Relaxed structures from a DFT study of these cases:
- an O vacancy with added 2 Cl near the interface of amorphous SiO2 on amorphous InGaZnO4
- an O vacancy near the interface of amorphous SiO2 on amorphous InGaZnO4

They can include metastable forms and reference structures, such as a clean host or a free molecule. Learned potentials proposed many of the starting structures, and made any amorphous part.

A periodic cell (Cl2Ga20In20O149Si35Zn20, charge +2, net moment 2 μB), relaxed in r2SCAN:
246
Lattice="11 0 0 0 11 0 0 0 26.3236" pbc="T T T"
O 6.878 4.538 0.016
Si 9.323 10.09 0.123
O 7.628 9.976 0.192
O 4.701 10.266 0.194
O 9.77 0.55 0.52
O 6.725 1.896 0.457
O 1.56 7.461 0.539
Zn 8.834 2.145 0.649
O 4.643 3.758 0.622
Zn 0.471 5.776 0.57
Ga 6.279 0.157 0.731
O 2.141 2.498 0.749
O 2.026 10.393 0.828
In 5.427 5.804 0.946
O 9.57 5.999 1.029
O 6.68 7.466 1.186
O 10.014 9.034 1.177
In 8.673 7.562 1.93
Ga 0.92 8.76 1.869
Zn 3.02 3.888 1.958
In 1.861 1.011 2.193
O 9.081 3.23 2.224
O 1.092 4.752 2.211
O 6.062 10.838 2.507
Zn 4.59 9.432 2.595
O 4.314 5.45 2.697
O 2.691 8.488 2.827
Ga 10.717 3.647 2.888
O 10.959 7.516 3.102
O 6.031 2.906 3.188
O 0.711 10.279 3.173
O 3.493 10.966 3.307
O 0.516 2.081 3.42
O 3.184 2.571 3.434
Zn 7.875 2.528 3.509
Zn 3.679 7.042 3.718
O 8.191 8.587 3.695
Ga 5.57 4.571 3.791
Zn 7.413 10.325 3.834
O 7.033 5.693 3.928
Zn 0.833 5.953 3.864
In 5.02 1.262 3.961
Ga 2.253 9.859 4.138
O 8.576 0.851 4.247
O 5.133 8.303 4.193
O 10.373 4.586 4.517
In 10.656 0.625 4.668
Zn 6.841 7.481 4.817
In 9.996 8.221 4.815
O 2.427 6.199 4.947
Ga 2.525 2.249 5.127
O 6.183 10.972 5.258
O 1.761 0.59 5.418
In 8.418 5.003 5.377
O 4.789 4.654 5.464
O 7.326 3.198 5.591
O 2.657 9.056 5.71
O 10.546 9.888 5.832
O 4.243 1.956 5.902
O 8.63 7.011 5.903
Zn 5.033 9.411 5.878
O 1.852 3.6 6.238
Ga 3.142 4.978 6.247
O 0.232 7.057 6.156
In 7.916 1.237 6.332
O 10.117 1.887 6.326
Zn 10.864 3.694 6.309
Ga 1.957 7.546 6.489
Ga 5.649 3.521 6.699
O 6.199 8.004 6.818
O 9.443 4.812 7.316
In 1.979 10.521 7.251
O 3.177 6.434 7.409
Ga 10.006 6.672 7.515
O 4.256 10.202 7.516
Ga 4.489 1.028 7.605
O 6.142 1.848 7.57
O 8.085 10.534 7.558
O 6.538 4.936 7.666
Zn 9.974 9.887 7.686
O 3.995 3.938 7.914
Zn 5.318 6.59 7.886
Ga 7.484 8.793 7.881
O 1.644 8.638 8.209
O 2.754 1.287 8.265
Zn 10.387 1.702 8.326
O 9.201 8.154 8.338
O 8.513 2.254 8.436
O 0.312 0.013 8.496
Ga 2.431 3.069 8.518
Ga 7.966 4.075 8.565
O 0.594 3.268 8.768
O 0.38 6.174 8.796
Ga 6.865 1.416 9.31
In 2.287 6.972 9.398
O 4.413 7.659 9.35
O 6.809 9.017 9.602
In 4.76 9.666 9.623
O 5.067 0.74 9.662
Ga 10.795 4.681 9.672
Zn 4.922 4.19 9.839
O 6.648 3.245 9.899
O 8.959 4.83 9.964
Zn 0.981 9.637 9.979
O 3.198 3.102 10.31
O 6.323 5.922 10.534
O 3.496 5.671 10.621
O 2.897 10.112 10.717
O 7.722 0.637 10.766
In 8.38 9.54 10.838
In 3.196 1.136 10.922
O 10.339 10.231 10.859
Ga 4.89 6.895 11.028
O 1.443 8.002 11.14
O 0.546 4.957 11.347
Ga 7.974 5.755 11.296
O 9.844 2.452 11.437
In 7.812 2.628 11.622
Zn 2.414 4.338 11.579
O 9.004 7.229 11.687
Ga 10.615 0.816 11.788
O 1.32 1.484 11.935
O 4.776 8.466 12.033
In 0.157 6.887 12.35
O 5.931 2.42 12.491
Zn 10.56 3.824 12.649
O 7.891 4.486 12.663
In 2.724 8.906 12.742
O 7.594 9.412 12.777
O 3.69 1.132 13.024
Cl 4.856 5.524 13.257
O 9.933 0.041 13.402
O 2.326 4.101 13.518
O 2.164 6.806 13.481
Zn 8.564 7.878 13.547
Ga 5.789 9.099 13.53
Si 5.19 1.438 13.56
O 5.964 0.016 13.698
Zn 7.936 0.143 13.676
O 10.34 5.495 13.72
O 10.443 8.383 13.697
O 1.388 10.185 13.771
In 1.887 1.838 13.959
Si 2.871 5.506 14.122
O 8.222 2.035 14.153
O 10.887 2.619 14.155
Si 10.848 9.88 14.158
In 6.787 3.734 14.366
O 6.738 7.666 14.398
O 4.106 9.123 14.515
O 5.274 2.393 14.857
Si 9.552 2.464 15.036
Si 9.832 5.424 15.245
O 9.062 3.985 15.451
O 8.735 6.619 15.499
O 6.465 5.255 15.691
O 3.238 5.575 15.667
Si 7.092 6.742 15.704
O 10.357 10.013 15.707
O 2.211 1.977 15.914
Si 4.051 9.614 16.093
O 0.094 5.502 16.218
O 9.78 1.513 16.302
O 5.394 10.487 16.305
O 2.737 10.468 16.455
O 7.905 10.742 16.526
Si 9.511 10.957 16.713
O 6.597 7.495 17.023
Si 2.473 0.949 17.109
O 4.388 3.669 17.129
O 4.142 8.388 17.127
Si 3.552 5.03 17.174
Si 6.498 0.112 17.29
O 6.277 1.715 17.415
O 2.086 4.849 17.842
Si 0.567 5.403 17.758
Cl 7.464 4.698 17.922
Si 5.226 7.476 17.911
O 3.766 1.325 18.023
Si 4.937 2.441 18.012
O 4.478 6.055 18.016
O 1.218 0.928 18.118
O 9.947 10.67 18.226
O 0.504 6.914 18.337
O 10.569 4.429 18.565
O 6.428 10.489 18.778
Si 10.954 0.643 19.061
O 10.073 1.965 19.364
O 5.716 8.034 19.352
O 5.29 2.956 19.506
O 2.55 8.008 19.652
Si 10.332 3.472 19.848
Si 1.086 7.32 19.782
Si 5.821 9.557 19.949
O 4.282 9.884 20.354
O 0.436 10.973 20.432
O 3.112 4.038 20.474
O 0.112 8.363 20.536
O 1.233 5.967 20.644
Si 4.677 3.789 20.734
O 9.087 4.026 20.746
O 0.657 3.43 20.762
O 5.324 5.269 20.919
Si 3.301 8.725 20.908
Si 1.746 4.532 21.154
O 6.666 9.728 21.304
Si 0.615 9.675 21.361
O 4.057 7.562 21.757
O 2.16 9.443 21.797
O 4.884 2.957 22.101
Si 5.044 6.333 22.108
Si 8.787 3.915 22.332
O 6.491 6.931 22.467
O 7.479 3.018 22.593
O 1.922 4.672 22.747
O 10.778 9.868 22.704
Si 6.698 10.33 22.827
O 6.022 0.796 22.916
O 8.91 8.022 22.888
O 10.122 3.355 23.049
Si 6.055 2.391 23.053
O 8.55 5.376 23.062
O 8.275 10.576 23.143
Si 7.872 6.854 23.256
O 4.398 5.505 23.374
Si 9.415 9.479 23.429
Si 2.943 5.011 23.934
O 6.022 9.347 23.898
O 5.734 2.84 24.58
Si 10.564 3.392 24.609
O 0.735 2.306 24.843
O 2.983 3.649 24.828
O 2.389 6.296 24.772
O 7.602 6.903 24.87
O 9.715 9.458 25.011
O 2.837 9.053 25.107
O 2.988 0.882 25.18
O 10.907 4.89 25.19
O 9.135 3.139 25.38
Si 2.241 2.333 25.452
In 8.717 5.241 25.663
Si 2.768 7.541 25.735
In 6.216 8.419 25.669
Si 3.122 10.434 25.941
Si 5.939 3.204 26.135
O 4.324 7.274 26.228

A periodic cell (Cl2Ga20In20O149Si35Zn20), relaxed in r2SCAN:
246
Lattice="11 0 0 0 11 0 0 0 26.3236" pbc="T T T"
O 6.876 4.536 0.021
Si 9.33 10.064 0.102
O 4.755 10.28 0.108
O 7.635 9.964 0.161
O 9.779 0.538 0.419
O 6.743 1.889 0.479
O 1.555 7.478 0.537
O 4.647 3.749 0.63
Zn 0.474 5.78 0.595
Ga 6.303 0.147 0.741
Zn 8.854 2.119 0.687
O 2.172 2.489 0.75
O 2.09 10.416 0.819
In 5.434 5.802 0.969
O 9.57 6.02 1.015
O 6.68 7.468 1.192
O 10.014 9.035 1.18
In 8.679 7.563 1.95
Ga 0.936 8.735 1.91
Zn 3.019 3.885 1.99
In 1.913 1.005 2.212
O 9.063 3.245 2.22
O 1.103 4.746 2.201
O 6.099 10.79 2.501
O 4.322 5.425 2.702
Zn 4.647 9.388 2.666
O 2.717 8.467 2.831
Ga 10.721 3.632 2.865
O 10.965 7.491 3.095
O 6.04 2.878 3.164
O 0.753 10.259 3.152
O 0.471 2.032 3.328
O 3.545 10.939 3.291
O 3.18 2.54 3.437
Zn 7.893 2.512 3.537
Zn 3.695 7.019 3.743
O 8.213 8.58 3.701
Ga 5.591 4.54 3.792
O 7.054 5.666 3.897
Zn 0.834 5.934 3.916
Zn 7.436 10.313 3.883
In 5.06 1.232 3.975
Ga 2.286 9.862 4.144
O 5.168 8.245 4.205
O 8.606 0.832 4.258
O 10.392 4.568 4.477
In 10.691 0.622 4.673
Zn 6.869 7.445 4.844
In 10.016 8.218 4.821
O 2.452 6.181 4.952
Ga 2.608 2.246 5.176
O 6.172 10.927 5.263
O 1.824 0.584 5.371
In 8.437 4.98 5.36
O 7.352 3.164 5.549
O 4.808 4.634 5.453
O 2.745 9.044 5.693
O 10.704 9.854 5.799
O 4.332 1.965 5.901
O 8.647 6.994 5.869
Zn 5.041 9.372 5.914
O 0.269 7.032 6.114
O 1.884 3.617 6.191
O 10.179 1.869 6.322
Zn 10.915 3.67 6.283
Ga 3.182 4.984 6.284
In 7.986 1.252 6.375
Ga 1.99 7.554 6.492
Ga 5.667 3.497 6.695
O 6.233 7.973 6.825
O 9.514 4.773 7.216
In 2.037 10.523 7.235
O 3.244 6.464 7.399
O 8.232 10.452 7.39
Ga 10.061 6.617 7.498
O 6.201 1.851 7.6
O 6.597 4.919 7.6
O 4.294 10.192 7.553
Ga 4.558 1.013 7.651
Zn 10.1 9.823 7.666
Ga 7.555 8.782 7.83
O 4.013 3.942 7.917
Zn 5.386 6.596 7.976
O 2.791 1.316 8.132
O 1.656 8.637 8.15
O 9.263 8.113 8.292
Zn 10.433 1.692 8.354
O 8.542 2.237 8.427
O 0.379 0.009 8.474
Ga 7.991 4.054 8.548
Ga 2.478 3.038 8.58
O 0.482 6.132 8.715
O 0.641 3.253 8.794
Ga 6.9 1.497 9.415
In 2.307 7.025 9.385
O 4.417 7.702 9.387
O 6.872 9.102 9.524
Ga 10.838 4.693 9.647
O 5.09 0.78 9.653
O 9.018 5.04 9.726
In 4.814 9.694 9.683
O 6.69 3.327 9.915
Zn 4.934 4.209 9.864
Zn 1.062 9.789 10.042
O 3.241 3.096 10.335
O 6.331 6.019 10.422
O 3.47 5.673 10.578
In 8.444 9.609 10.777
O 2.963 10.226 10.786
O 10.38 10.349 10.849
O 7.709 0.677 10.853
Ga 8.032 5.852 11.114
Ga 4.869 6.889 11.07
O 1.464 8.069 11.116
In 3.446 1.22 11.181
O 0.494 5.013 11.348
O 9.724 2.5 11.366
Zn 2.34 4.347 11.533
O 9.043 7.34 11.569
Ga 10.627 0.963 11.764
O 1.374 1.556 11.931
In 7.621 2.707 11.867
O 4.792 8.524 12.015
O 5.62 2.225 12.238
In 0.166 6.952 12.341
O 8.184 4.611 12.434
Zn 10.183 4.014 12.552
In 2.737 8.959 12.73
O 7.56 9.442 12.658
Cl 4.895 5.569 13.138
O 3.636 1.117 13.319
O 9.969 0.115 13.376
Zn 7.939 0.176 13.445
Zn 8.519 7.91 13.441
O 2.382 4.149 13.479
O 2.192 6.851 13.461
Ga 5.795 9.183 13.515
Si 5.204 1.509 13.634
O 10.377 8.429 13.659
O 5.98 0.059 13.757
O 10.337 5.622 13.765
O 1.377 10.142 13.784
In 1.825 2.032 13.953
O 8.167 2.028 14.026
O 10.817 2.749 14.037
Si 2.957 5.556 14.042
Si 10.824 9.914 14.118
O 6.797 7.846 14.433
O 4.088 9.124 14.512
O 5.399 2.435 14.908
Si 9.485 2.477 14.879
Si 9.757 5.435 15.245
O 8.98 3.975 15.387
O 6.252 5.435 15.447
O 3.281 5.547 15.611
O 8.671 6.593 15.594
Si 7.029 6.784 15.663
O 10.303 10.036 15.673
O 2.097 2.006 15.939
In 6.711 3.547 15.955
Si 3.981 9.603 16.076
O 9.694 1.542 16.183
O 0.022 5.418 16.234
O 5.304 10.49 16.343
O 2.667 10.458 16.455
O 7.832 10.779 16.52
Si 9.442 10.997 16.638
O 6.578 7.5 17.04
Si 2.36 0.938 17.081
Si 3.559 5.027 17.12
O 4.089 8.374 17.117
O 4.436 3.653 17.159
Si 6.438 0.074 17.291
O 6.163 1.686 17.46
Si 0.568 5.343 17.735
O 2.099 4.799 17.78
Si 5.196 7.469 17.883
O 3.627 1.314 18.049
O 4.455 6.042 17.999
O 1.12 0.906 18.108
Si 4.809 2.382 18.101
Cl 7.564 4.265 18.075
O 9.838 10.713 18.171
O 0.536 6.862 18.31
O 10.622 4.396 18.62
O 6.388 10.48 18.79
Si 10.856 0.628 19.042
O 5.653 8.021 19.348
O 10.006 1.952 19.41
O 5.176 2.85 19.59
O 2.541 7.973 19.652
Si 1.081 7.27 19.762
Si 10.292 3.458 19.883
Si 5.784 9.533 19.949
O 4.252 9.879 20.371
O 0.338 10.916 20.395
O 3.05 3.971 20.535
O 0.089 8.307 20.505
O 1.22 5.931 20.645
O 0.604 3.389 20.825
Si 4.615 3.747 20.795
O 9.079 4.042 20.8
O 5.249 5.236 20.916
Si 3.273 8.708 20.904
Si 1.689 4.498 21.196
Si 0.564 9.63 21.325
O 6.645 9.707 21.294
O 4.034 7.558 21.767
O 2.113 9.431 21.766
Si 5.009 6.314 22.102
O 4.862 2.944 22.169
Si 8.774 3.89 22.375
O 6.474 6.877 22.437
O 7.469 2.978 22.611
O 10.744 9.809 22.679
O 1.873 4.684 22.781
Si 6.681 10.294 22.823
O 6.01 0.763 22.93
O 8.877 7.976 22.875
Si 6.049 2.359 23.09
O 10.108 3.332 23.088
O 8.516 5.34 23.122
O 8.259 10.534 23.142
Si 7.83 6.823 23.272
O 4.368 5.499 23.375
Si 9.391 9.426 23.424
O 6.013 9.284 23.867
Si 2.916 5.02 23.953
O 5.744 2.806 24.613
Si 10.565 3.387 24.644
O 2.983 3.658 24.835
O 2.38 6.315 24.777
O 0.745 2.306 24.857
O 7.555 6.895 24.876
O 9.709 9.389 24.998
O 3.007 0.893 25.148
O 2.854 9.059 25.098
O 10.916 4.888 25.202
O 9.142 3.14 25.418
Si 2.255 2.332 25.462
In 8.712 5.238 25.677
Si 2.768 7.556 25.746
In 6.191 8.431 25.687
Si 3.158 10.448 25.922
Si 5.948 3.191 26.167
O 4.319 7.268 26.237

A periodic cell (Cl2Ga20In20O149Si35Zn20, charge +2), relaxed in HSE06:
246
Lattice="11 0 0 0 11 0 0 0 26.3236" pbc="T T T"
O 6.861 4.538 0.07
Si 9.28 10.075 0.105
O 7.586 9.971 0.213
O 4.605 10.319 0.307
O 9.739 0.539 0.429
O 6.682 1.899 0.44
Zn 8.827 2.139 0.574
O 4.613 3.779 0.606
Zn 0.46 5.804 0.588
O 1.565 7.474 0.575
Ga 6.238 0.16 0.737
O 2.07 2.504 0.742
O 1.938 10.403 0.829
In 5.42 5.811 0.97
O 9.571 6.013 1.095
O 6.758 7.409 1.154
O 9.99 9.053 1.177
Zn 3.002 3.9 1.928
Ga 0.89 8.812 1.887
In 8.71 7.59 2
In 1.808 1.029 2.189
O 9.14 3.172 2.185
O 1.076 4.776 2.246
Zn 4.515 9.51 2.545
O 6.063 10.901 2.526
O 4.337 5.477 2.72
Ga 10.714 3.665 2.926
O 2.595 8.539 2.862
O 10.883 7.565 3.147
O 0.665 10.357 3.175
O 3.439 0.007 3.29
O 6.067 2.965 3.261
Zn 7.891 2.488 3.423
O 3.2 2.588 3.37
O 0.557 2.132 3.522
Zn 3.628 7.086 3.689
O 8.174 8.617 3.759
In 4.986 1.309 3.904
Ga 5.566 4.616 3.851
Zn 0.788 5.993 3.882
Zn 7.353 10.367 3.925
O 7.041 5.725 3.996
O 5.091 8.351 4.098
Ga 2.195 9.927 4.17
O 8.548 0.888 4.303
O 10.303 4.617 4.535
In 10.626 0.653 4.725
Zn 6.771 7.521 4.769
In 9.964 8.248 4.891
Ga 2.455 2.295 5.03
O 2.397 6.261 4.952
O 6.048 0.044 5.279
O 1.787 0.615 5.416
In 8.401 5.05 5.437
O 4.782 4.753 5.516
O 2.692 9.09 5.716
O 4.234 2.071 5.818
O 7.269 3.283 5.76
Zn 4.949 9.417 5.824
O 10.76 9.863 5.823
O 8.643 7.055 6.038
O 1.796 3.661 6.083
Ga 3.088 4.993 6.24
O 0.218 7.069 6.214
Zn 10.841 3.705 6.338
In 7.873 1.324 6.403
O 10.072 1.917 6.355
Ga 1.947 7.585 6.482
Ga 5.586 3.55 6.74
O 6.167 8.009 6.728
O 8.227 10.396 7.092
In 1.96 10.537 7.254
Ga 4.48 1.016 7.357
O 9.361 4.829 7.393
O 3.145 6.453 7.412
O 4.292 10.215 7.536
Ga 9.994 6.687 7.579
Zn 10.034 9.905 7.646
O 6.051 1.863 7.714
Ga 7.482 8.844 7.719
Zn 5.264 6.659 7.833
O 3.868 3.928 7.877
O 6.379 4.921 7.867
O 2.822 1.26 8.179
O 1.65 8.649 8.212
Zn 10.343 1.712 8.353
O 0.319 0.047 8.493
O 8.425 2.197 8.507
O 9.17 8.191 8.456
Ga 2.415 2.976 8.578
Ga 7.922 4.055 8.608
O 0.588 3.287 8.688
O 0.344 6.183 8.854
O 4.434 7.726 9.324
In 2.309 6.973 9.385
O 6.892 9.313 9.407
Ga 6.76 1.492 9.564
In 4.793 9.717 9.628
Zn 4.905 4.206 9.654
Ga 10.832 4.645 9.713
O 5.106 0.71 9.968
O 6.647 3.339 10.017
Zn 1.052 9.631 9.987
O 8.986 4.678 10.067
O 3.153 3.028 10.324
O 3.675 5.653 10.514
O 6.566 6.315 10.565
In 8.583 8.989 10.589
O 2.887 10.123 10.747
O 10.341 10.129 10.798
O 7.85 0.877 10.998
Ga 4.966 6.975 10.982
In 3.305 1.112 11.086
O 1.547 7.931 11.157
O 0.703 4.963 11.307
O 10.179 2.471 11.395
Ga 8.052 5.742 11.36
In 8.178 2.83 11.605
Zn 2.604 4.41 11.574
O 9.205 7.144 11.628
Ga 10.683 0.723 11.696
O 1.417 1.271 12.048
O 4.795 8.578 11.957
O 5.771 2.153 12.295
In 0.256 6.827 12.382
O 7.591 9.21 12.44
Cl 5.137 3.69 12.52
Zn 0.123 3.704 12.726
O 7.865 4.522 12.722
In 2.775 8.93 12.73
Zn 7.984 0.127 12.87
O 3.752 0.944 13.243
O 9.967 10.986 13.321
Cl 4.744 6.098 13.37
O 2.299 4.38 13.484
Zn 8.594 7.916 13.513
Ga 5.878 9.066 13.452
O 6.162 10.929 13.6
Si 5.271 1.258 13.699
O 10.428 5.371 13.69
O 2.042 7.046 13.676
O 10.449 8.338 13.657
O 8.351 2.05 13.916
O 1.37 10.121 13.898
In 1.83 1.262 14.116
O 0.044 2.481 14.212
Si 2.793 5.723 14.199
Si 10.786 9.822 14.153
O 6.894 7.825 14.52
O 4.191 9.174 14.486
In 7.005 3.675 14.583
O 5.582 2.241 14.885
Si 9.618 2.347 14.925
Si 9.908 5.323 15.207
O 9.14 3.87 15.443
O 6.444 5.311 15.534
O 8.806 6.493 15.474
O 3.217 5.651 15.724
Si 7.177 6.705 15.701
O 10.248 9.923 15.672
O 2.271 1.825 15.958
Si 4.161 9.596 16.082
O 9.725 1.413 16.213
O 0.157 5.422 16.195
O 5.4 10.606 16.298
O 2.82 10.357 16.556
O 7.881 10.684 16.697
Si 9.471 10.888 16.714
O 4.394 8.33 17.032
O 4.393 3.67 17.088
O 6.795 7.286 17.148
Si 2.557 0.854 17.19
Si 3.578 5.048 17.194
Si 6.485 0.16 17.355
O 6.336 1.774 17.497
Si 0.588 5.367 17.75
O 2.119 4.857 17.882
Si 5.371 7.408 17.927
Si 4.959 2.48 18.02
O 4.536 6.034 18.048
O 3.838 1.321 18.068
O 1.326 0.833 18.216
O 10.037 10.617 18.185
O 0.465 6.878 18.319
O 10.57 4.395 18.532
O 6.324 10.533 18.831
Si 10.993 0.589 19.061
O 10.126 1.928 19.289
O 5.765 8.035 19.367
O 5.287 3.074 19.482
O 2.487 7.981 19.637
Si 10.346 3.427 19.808
Si 1.024 7.296 19.769
Si 5.769 9.554 19.976
O 4.217 9.833 20.34
O 3.105 4.081 20.545
O 0.054 8.342 20.523
O 0.366 10.948 20.476
O 1.169 5.953 20.642
O 0.657 3.414 20.743
O 9.073 3.927 20.681
Si 4.674 3.825 20.754
Si 3.237 8.685 20.895
O 5.34 5.288 20.958
Si 1.707 4.539 21.177
Si 0.561 9.635 21.373
O 6.576 9.742 21.35
O 3.991 7.533 21.748
O 2.105 9.398 21.795
O 4.901 2.942 22.081
Si 4.996 6.338 22.135
Si 8.768 3.895 22.265
O 7.488 2.976 22.576
O 6.404 6.977 22.55
O 10.751 9.814 22.733
O 1.846 4.708 22.772
O 8.85 8.015 22.843
O 8.493 5.383 22.872
Si 6.663 10.339 22.866
O 5.998 0.802 22.987
O 10.106 3.404 23.023
Si 6.057 2.399 23.057
O 8.251 10.567 23.13
Si 7.848 6.82 23.206
O 4.336 5.488 23.372
Si 9.365 9.447 23.419
Si 2.89 5.011 23.95
O 6.012 9.383 23.979
O 5.739 2.905 24.567
Si 10.521 3.445 24.584
O 0.671 2.34 24.837
O 2.932 3.636 24.821
O 2.391 6.288 24.829
O 7.642 6.833 24.832
O 9.617 9.382 25.008
O 2.828 9.055 25.142
O 2.913 0.878 25.189
O 10.859 4.925 25.201
O 9.086 3.193 25.341
Si 2.173 2.333 25.447
In 6.303 8.354 25.661
In 8.703 5.256 25.758
Si 2.773 7.547 25.774
Si 3.063 10.444 25.971
Si 5.914 3.222 26.133
O 4.337 7.292 26.26

A periodic cell (Cl2Ga20In20O149Si35Zn20, charge +2), relaxed in HSE06:
246
Lattice="11 0 0 0 11 0 0 0 26.3236" pbc="T T T"
O 6.872 4.543 0.065
Si 9.304 10.062 0.102
O 4.718 10.293 0.059
O 7.612 9.967 0.184
O 9.773 0.529 0.394
O 6.706 1.888 0.446
Zn 8.835 2.114 0.549
O 1.548 7.478 0.525
O 4.63 3.764 0.604
Zn 0.448 5.794 0.55
Ga 6.249 0.146 0.699
O 2.139 2.466 0.715
O 2.083 10.402 0.807
In 5.393 5.809 0.944
O 9.55 6.018 1.015
O 6.666 7.449 1.132
O 9.988 9.044 1.191
Zn 2.993 3.859 1.937
In 8.639 7.575 1.883
Ga 0.911 8.733 1.884
O 9.078 3.188 2.137
In 1.878 0.986 2.172
O 1.07 4.724 2.161
O 6.009 10.796 2.464
O 4.289 5.429 2.682
Zn 4.562 9.401 2.65
Ga 10.706 3.598 2.813
O 2.681 8.469 2.834
O 10.963 7.494 3.086
O 0.712 10.259 3.128
O 5.995 2.857 3.185
O 3.472 10.942 3.333
O 0.487 2.03 3.353
O 3.147 2.533 3.411
Zn 7.849 2.473 3.39
O 8.16 8.551 3.65
Zn 3.644 7.01 3.737
Ga 5.521 4.519 3.774
Zn 0.81 5.908 3.835
Zn 7.389 10.298 3.78
O 6.978 5.636 3.885
In 4.996 1.225 3.964
Ga 2.216 9.845 4.145
O 8.548 0.829 4.177
O 5.111 8.257 4.212
O 10.345 4.537 4.426
In 10.62 0.591 4.608
Zn 6.824 7.43 4.789
In 9.957 8.171 4.769
O 2.39 6.154 4.948
Ga 2.49 2.197 5.106
O 6.172 10.943 5.221
In 8.404 4.949 5.262
O 1.709 0.546 5.398
O 4.732 4.59 5.442
O 7.294 3.174 5.585
O 2.592 9.023 5.707
O 10.471 9.854 5.747
O 8.599 6.944 5.812
O 4.193 1.902 5.875
Zn 5.048 9.392 5.884
O 0.199 7.037 6.119
O 1.806 3.558 6.19
Zn 10.826 3.624 6.204
Ga 3.097 4.926 6.247
In 7.892 1.195 6.265
O 10.084 1.827 6.264
Ga 1.922 7.506 6.486
Ga 5.626 3.488 6.665
O 6.183 7.974 6.829
O 9.425 4.753 7.175
In 1.928 10.477 7.24
O 3.167 6.4 7.395
Ga 9.975 6.594 7.444
O 6.088 1.805 7.511
O 4.218 10.171 7.503
O 8.051 10.493 7.508
Ga 4.426 0.999 7.585
Zn 9.934 9.818 7.607
O 6.468 4.894 7.662
O 3.923 3.876 7.904
Zn 5.246 6.588 7.862
Ga 7.46 8.767 7.885
O 2.688 1.241 8.223
O 1.62 8.595 8.196
Zn 10.357 1.639 8.265
O 9.164 8.067 8.267
O 8.471 2.212 8.364
Ga 7.949 4.013 8.43
Ga 2.38 3.006 8.532
O 0.251 10.926 8.47
O 0.408 6.116 8.716
O 0.552 3.199 8.796
Ga 6.82 1.397 9.213
In 2.258 6.967 9.39
O 4.363 7.663 9.38
O 5.001 0.73 9.621
Ga 10.818 4.668 9.63
O 6.793 8.981 9.609
In 4.729 9.664 9.602
O 8.975 4.925 9.699
O 6.628 3.224 9.845
Zn 4.872 4.118 9.797
Zn 0.916 9.616 9.998
O 3.123 3.055 10.327
O 7.643 0.591 10.643
O 3.462 5.634 10.592
O 6.282 5.94 10.551
O 2.855 10.099 10.74
Ga 8.038 5.966 10.884
In 8.327 9.601 10.858
In 3.146 1.11 10.977
O 10.304 10.223 10.95
Ga 4.826 6.88 11.052
O 1.402 7.941 11.158
O 0.449 4.922 11.363
O 9.68 2.322 11.612
In 7.654 2.491 11.58
Zn 2.362 4.344 11.582
O 9.015 7.298 11.615
Ga 10.587 0.763 11.926
O 1.27 1.481 12.037
O 4.729 8.454 12.071
O 8.272 4.519 12.162
In 0.113 6.854 12.414
O 5.88 2.423 12.481
Zn 10.436 3.792 12.666
In 2.68 8.88 12.737
O 7.54 9.406 12.79
O 3.648 1.155 13.038
Cl 4.689 5.657 13.296
O 2.254 4.149 13.547
Cl 7.446 4.938 13.536
Zn 8.474 7.85 13.515
Ga 5.779 9.114 13.539
O 9.874 10.986 13.538
Si 5.162 1.476 13.552
O 2.024 6.843 13.579
O 5.968 0.056 13.692
Zn 7.912 0.136 13.835
O 10.26 5.452 13.816
O 10.331 8.311 13.758
O 1.317 10.045 13.8
In 1.903 1.975 14.007
O 10.829 2.612 14.208
Si 2.796 5.556 14.162
Si 10.793 9.785 14.232
O 4.137 9.178 14.536
O 8.156 2.012 14.593
O 6.793 7.73 14.577
O 5.047 2.25 14.945
Si 9.617 2.449 15.238
Si 9.861 5.4 15.378
In 6.655 3.242 15.562
O 6.466 5.243 15.685
O 3.2 5.575 15.709
O 9.201 3.94 15.803
O 8.77 6.548 15.754
Si 7.136 6.7 15.813
O 10.342 9.904 15.801
O 2.123 1.978 15.985
Si 4.117 9.661 16.098
O 0.209 5.552 16.233
O 9.967 1.435 16.427
O 5.453 10.556 16.351
O 2.805 10.495 16.491
O 7.96 10.815 16.66
Si 9.59 10.904 16.816
Si 2.475 0.952 17.143
O 4.25 8.418 17.101
O 4.488 3.75 17.167
Si 3.556 5.086 17.211
O 6.672 7.352 17.197
Si 6.533 0.179 17.341
O 6.317 1.856 17.391
Si 0.616 5.431 17.785
O 2.12 4.826 17.905
O 3.79 1.371 18.035
Si 5.256 7.505 17.965
Si 4.911 2.494 18.085
O 4.447 6.114 18.077
O 1.302 0.853 18.234
O 10.013 10.616 18.329
O 0.578 6.942 18.359
O 10.561 4.484 18.555
O 6.375 10.674 18.852
Si 10.998 0.635 19.137
O 10.129 1.984 19.334
O 5.717 8.156 19.372
O 5.338 2.997 19.54
O 2.587 8.103 19.667
Si 10.339 3.499 19.821
Si 1.148 7.367 19.799
Si 5.817 9.66 19.995
O 4.293 9.969 20.437
O 0.415 0.017 20.549
O 3.119 3.977 20.507
O 1.345 6.009 20.637
O 0.159 8.387 20.561
O 0.654 3.492 20.737
O 9.07 4.005 20.698
Si 4.685 3.797 20.786
O 5.287 5.29 20.929
Si 3.321 8.785 20.95
Si 1.766 4.551 21.157
O 6.712 9.809 21.308
Si 0.631 9.687 21.423
O 4.064 7.599 21.767
O 2.179 9.479 21.847
O 4.917 2.944 22.121
Si 5.026 6.358 22.121
Si 8.791 3.917 22.29
O 6.478 6.936 22.454
O 7.5 3.003 22.564
O 1.912 4.689 22.745
O 8.891 8.015 22.845
O 10.807 9.815 22.775
Si 6.744 10.349 22.852
O 6.06 0.804 22.988
O 10.133 3.38 23.002
O 8.539 5.381 22.975
Si 6.093 2.399 23.079
Si 7.867 6.841 23.224
O 8.321 10.578 23.162
O 4.372 5.523 23.369
Si 9.416 9.436 23.444
Si 2.925 5.019 23.94
O 6.072 9.323 23.871
O 5.775 2.895 24.582
Si 10.545 3.429 24.568
O 0.71 2.344 24.822
O 2.97 3.649 24.81
O 2.374 6.297 24.779
O 7.599 6.869 24.832
O 9.667 9.341 25.025
O 2.944 0.882 25.109
O 2.82 9.053 25.073
O 10.868 4.918 25.163
O 9.106 3.171 25.312
Si 2.217 2.329 25.421
In 6.209 8.411 25.645
In 8.692 5.242 25.679
Si 2.754 7.556 25.725
Si 3.125 10.445 25.884
Si 5.939 3.215 26.151
O 4.308 7.281 26.212
